Relaxed structures from a DFT study of a free-standing (0001) film of 4 cation layers cut from layered hexagonal (P63/mmc) ZnO; indexed on a 3.4 × 3.4 × 4.4 Å cell, bare

They can include metastable forms, forms that only their symmetry keeps from distorting, and reference structures, such as a clean host or a free molecule. Many lattices were held, and may come from another functional. Learned potentials proposed many of the starting structures, and made any amorphous part.

A film (4 O and 4 Zn atoms), relaxed in r2SCAN+rVV10:
8
Lattice="3.4178 0 0 1.7089 2.9599 0 0 0 20.7" pbc="T T F"
O 3.426 2.004 6.996
Zn 1.717 1.017 7.051
O 1.716 1.016 9.244
Zn 3.425 2.003 9.226
Zn 1.716 1.015 11.475
O 3.425 2.002 11.456
Zn 3.422 2.002 13.649
O 1.714 1.016 13.704
